Relaxed structures: P21/c Bi2O3(010) on P2/c GdTaO4(001)

2 cells of Bi2O3(010) on 3 of GdTaO4(001), with [001] along [110]; the film is strained by +3.8% and +0.6% in the plane and −2.3% along its normal. The learned potential PET-MAD placed the film on the substrate, for up to three pairs of terminations. DFT then relaxed up to 6 Å on each side of the interface, with the rest of the substrate held and the rest of the film rigid, and the same atoms of each slab alone.

The interface (40 Bi, 21 Gd, 144 O and 21 Ta atoms), relaxed in r2SCAN+rVV10:
226
Lattice="5.141 5.4617 0 -10.282 5.4617 0 0 0 51.2" pbc="T T F"
O -4.891 2.74 6.668
O 0.25 2.74 6.668
O -4.891 8.201 6.668
O -6.906 5.14 6.851
O -1.765 5.14 6.851
O 3.376 5.14 6.851
Ta -5.8 3.945 7.715
Ta -0.659 3.945 7.715
Ta -5.8 9.406 7.715
Gd -8.4 6.756 7.767
Gd -3.26 6.756 7.767
Gd 1.882 6.756 7.767
O -4.474 5.08 8.464
O 0.667 5.08 8.464
O -4.474 10.542 8.464
O -1.979 2.975 8.805
O -7.12 8.437 8.805
O -1.979 8.437 8.805
O 0.49 2.45 9.271
O -4.651 7.911 9.271
O 0.49 7.911 9.271
O -7.186 5.871 9.534
O -2.045 5.871 9.534
O 3.096 5.871 9.534
Gd -3.448 4.163 10.349
Gd 1.693 4.163 10.349
Gd -3.448 9.625 10.349
Ta -0.859 1.624 10.359
Ta -6 7.085 10.359
Ta -0.859 7.085 10.359
O 0.291 0.396 11.158
O -4.85 5.858 11.158
O 0.291 5.858 11.158
O -2.212 2.407 11.574
O -7.353 7.868 11.574
O -2.212 7.868 11.574
O -4.971 3.023 11.777
O 0.17 3.023 11.777
O -4.971 8.485 11.777
O -7.5 5.005 12.2
O -2.359 5.005 12.2
O 2.782 5.005 12.2
Ta -6.319 3.785 12.982
Ta -1.178 3.785 12.982
Gd -8.889 6.745 12.982
Gd -3.748 6.745 12.982
Gd 1.393 6.745 12.982
Ta -6.319 9.247 12.982
O -5.137 5.005 13.765
O 0.004 5.005 13.765
O -5.137 10.467 13.765
O -0.153 2.394 14.349
O -2.512 3.068 14.26
O 2.629 3.068 14.26
O -5.294 7.856 14.349
O -0.153 7.856 14.349
O -2.512 8.53 14.26
O -7.81 5.918 14.845
O -2.669 5.918 14.845
O 2.472 5.918 14.845
Ta -1.487 1.676 15.627
Gd -4.058 4.179 15.627
Gd 1.083 4.179 15.627
Ta -6.628 7.138 15.627
Ta -1.487 7.138 15.627
Gd -4.058 9.64 15.627
O -0.306 0.457 16.41
O -5.447 5.918 16.41
O -0.306 5.918 16.41
O -2.821 2.394 16.905
O -7.962 7.856 16.905
O -2.821 7.856 16.905
O -5.604 3.068 16.994
O -0.463 3.068 16.994
O -5.604 8.53 16.994
O -8.119 5.005 17.489
O -2.978 5.005 17.489
O 2.163 5.005 17.489
Gd 0.774 1.283 18.272
Ta -6.938 3.785 18.272
Ta -1.797 3.785 18.272
Ta 3.344 3.785 18.272
Gd -4.367 6.745 18.272
Gd 0.774 6.745 18.272
O -5.756 5.005 19.054
O -0.615 5.005 19.054
O 4.526 5.005 19.054
O -3.113 3.039 19.516
O 1.986 3.078 19.511
O -3.119 8.494 19.521
O -0.761 7.832 19.647
O -5.92 7.859 19.594
O -0.751 2.371 19.737
O -8.406 5.912 20.089
O -3.285 5.885 20.136
O 1.857 5.901 20.196
Gd -4.708 4.22 20.939
Ta -2.083 7.094 20.907
Ta -7.262 7.165 20.871
Gd -4.582 9.648 20.875
Ta -2.103 1.66 20.965
Gd 0.465 4.156 20.982
O -6.12 5.939 21.703
O -1.014 5.819 21.799
O 4.065 5.768 21.888
O -3.465 2.53 22.037
O 1.723 2.467 22.075
O -3.463 7.821 22.118
O -6.077 8.547 22.171
O -1.103 8.462 22.242
O -1.005 2.937 22.445
O -8.747 4.976 22.826
O -3.763 5.099 22.947
O 1.484 5.051 22.967
Ta 3.161 4.245 23.327
Ta -2.371 3.942 23.487
Gd -5.286 6.772 23.643
Gd 0.141 6.953 23.555
Ta -2.566 8.976 23.597
Gd 0.512 1.311 23.713
O -6.648 5.077 24.396
O -1.227 4.995 24.483
O 4.071 5.336 24.53
O -7.271 8.286 24.516
O -3.248 2.793 24.631
O -3.987 8.318 24.646
O -1.325 8.011 24.835
O 0.393 2.451 25.704
Bi 0.988 4.494 25.889
O -8.875 5.314 26.227
Bi -6.745 4.469 26.437
Bi -5.648 9.364 26.632
O -5.93 6.452 26.779
Bi -2.965 3.622 27.077
O 1.378 6.775 27.185
O -0.541 4.655 27.318
O 2.422 4.044 27.447
Bi 1.141 1.444 27.516
O -0.727 0.402 27.772
O -4.934 3.97 27.831
Bi -0.932 6.68 27.779
O -2.971 5.823 27.945
O -4.724 8.521 28.521
Bi -4.928 6.308 28.645
Bi 2.507 6.037 28.786
O -2.247 2.783 28.975
O -7.909 5.788 29.591
O -0.177 5.935 29.64
Bi -0.196 3.491 29.815
Bi -2.706 9.09 29.792
O 1.883 3.266 30.936
Bi -3.634 4.03 30.897
Bi -6.16 9.489 30.931
O -0.262 1.351 31.005
O -5.854 3.289 30.977
O -2.833 6.812 31.005
O -1.329 3.943 31.51
O -3.899 9.405 31.51
Bi -8.319 6.719 31.638
Bi -0.608 6.719 31.638
O -3.428 2.063 31.685
O -5.998 7.525 31.685
Bi -1.436 1.782 32.746
Bi -4.007 7.244 32.746
O -4.19 5.019 32.831
O 3.521 5.019 32.831
O 0.945 2.289 33.621
O -1.625 7.751 33.621
Bi -6.582 4.512 33.706
Bi 1.13 4.512 33.706
Bi -3.186 3.986 34.814
O -8.565 4.79 34.768
O -0.854 4.79 34.768
Bi -5.756 9.448 34.814
O -6.473 6.674 34.942
O 1.239 6.674 34.942
O -5.403 4.08 35.446
O 2.308 4.08 35.446
O -0.74 0.502 35.62
O -3.311 5.964 35.62
Bi -8.7 6.769 35.572
Bi -0.989 6.769 35.572
Bi -5.301 6.247 36.686
Bi 2.41 6.247 36.686
O -2.537 3.003 36.771
O -5.108 8.465 36.771
Bi -0.16 3.514 37.642
O -7.683 5.738 37.558
O 0.029 5.738 37.558
Bi -2.73 8.976 37.642
O -5.879 3.233 38.702
O 1.832 3.233 38.702
Bi -3.558 4.041 38.754
Bi -6.128 9.502 38.754
O -0.262 1.351 38.88
O -2.833 6.812 38.88
O -1.329 3.943 39.385
O -3.899 9.405 39.385
Bi -8.319 6.719 39.513
Bi -0.608 6.719 39.513
O -3.428 2.063 39.56
O -5.998 7.525 39.56
Bi -1.472 1.775 40.589
O -4.268 5.061 40.65
O 3.444 5.061 40.65
Bi -4.042 7.237 40.589
O 1.013 2.251 41.605
O -1.557 7.713 41.605
Bi -6.478 4.563 41.657
Bi 1.233 4.563 41.657
O -8.556 4.926 42.623
O -0.844 4.926 42.623
Bi -2.995 3.974 42.798
O -6.385 6.603 42.84
O 1.326 6.603 42.84
Bi -5.565 9.435 42.798
O -5.273 4.03 43.309
O 2.438 4.03 43.309
Bi -8.665 6.88 43.433
Bi -0.953 6.88 43.433
O -0.656 0.538 43.59
O -3.227 6 43.59
Bi -5.109 6.336 44.537
Bi 2.603 6.336 44.537
O -2.429 2.955 44.568
O -4.999 8.417 44.568

The strained slab of P21/c Bi2O3(010) alone (40 Bi and 60 O atoms), relaxed in r2SCAN+rVV10:
100
Lattice="5.141 5.4617 0 -10.282 5.4617 0 0 0 32" pbc="T T F"
O 0.881 2.339 6.653
Bi -6.732 4.428 6.685
Bi 0.98 4.429 6.684
O -1.69 7.8 6.653
O -8.617 4.75 7.623
O -0.906 4.75 7.623
Bi -3.18 3.868 7.771
Bi -5.75 9.329 7.771
O -6.562 6.688 7.896
O 1.15 6.689 7.896
O -5.455 4.141 8.382
O 2.257 4.141 8.382
Bi -8.85 6.777 8.415
Bi -1.139 6.777 8.415
O -3.294 5.826 8.561
O 4.418 5.826 8.561
O -2.566 3.023 9.583
Bi -5.359 6.184 9.556
Bi 2.353 6.184 9.556
O -5.136 8.485 9.583
Bi -0.087 3.503 10.599
O -7.572 5.669 10.555
O 0.139 5.669 10.555
Bi -2.657 8.965 10.599
O -5.841 3.208 11.622
O 1.871 3.208 11.622
Bi -3.518 4.034 11.7
Bi -6.088 9.495 11.701
O -0.222 1.328 11.81
O -2.792 6.789 11.81
O -1.288 3.92 12.315
O -3.859 9.382 12.315
Bi -8.279 6.695 12.444
Bi -0.567 6.695 12.444
O -3.387 2.04 12.49
O -5.957 7.502 12.49
Bi -1.396 1.759 13.552
O -4.15 4.996 13.637
O 3.562 4.996 13.637
Bi -3.966 7.22 13.552
O 0.986 2.266 14.426
O -1.585 7.728 14.426
Bi -6.541 4.489 14.511
Bi 1.17 4.489 14.511
Bi -3.145 3.963 15.62
O -8.525 4.767 15.574
O -0.813 4.767 15.574
Bi -5.716 9.424 15.62
O -6.433 6.651 15.747
O 1.279 6.651 15.747
O -5.362 4.057 16.252
O 2.349 4.057 16.252
O -0.7 0.479 16.426
O -3.27 5.941 16.426
Bi -8.66 6.745 16.378
Bi -0.948 6.745 16.378
Bi -5.261 6.223 17.491
Bi 2.451 6.223 17.491
O -2.497 2.98 17.576
O -5.067 8.442 17.576
Bi -0.119 3.491 18.447
O -7.642 5.715 18.364
O 0.069 5.715 18.364
Bi -2.69 8.953 18.447
O -5.839 3.21 19.507
O 1.873 3.21 19.507
Bi -3.517 4.018 19.559
Bi -6.088 9.479 19.559
O -0.222 1.328 19.685
O -2.792 6.789 19.685
O -1.288 3.92 20.19
O -3.859 9.382 20.19
Bi -8.279 6.695 20.318
Bi -0.567 6.695 20.318
O -3.387 2.04 20.365
O -5.957 7.502 20.365
Bi -1.431 1.752 21.395
Bi -4.002 7.214 21.395
O -4.227 5.038 21.455
O 3.484 5.038 21.455
O 1.054 2.228 22.41
O -1.517 7.689 22.41
Bi -6.438 4.54 22.462
Bi 1.274 4.54 22.462
O -8.515 4.903 23.429
O -0.804 4.903 23.429
Bi -2.954 3.95 23.603
O -6.345 6.579 23.645
O 1.367 6.579 23.645
Bi -5.525 9.412 23.603
O -5.233 4.007 24.114
O 2.479 4.007 24.114
Bi -8.624 6.857 24.238
Bi -0.913 6.857 24.238
O -0.616 0.515 24.396
O -3.186 5.976 24.396
Bi -5.068 6.313 25.343
Bi 2.644 6.313 25.343
O -2.388 2.932 25.373
O -4.959 8.394 25.373
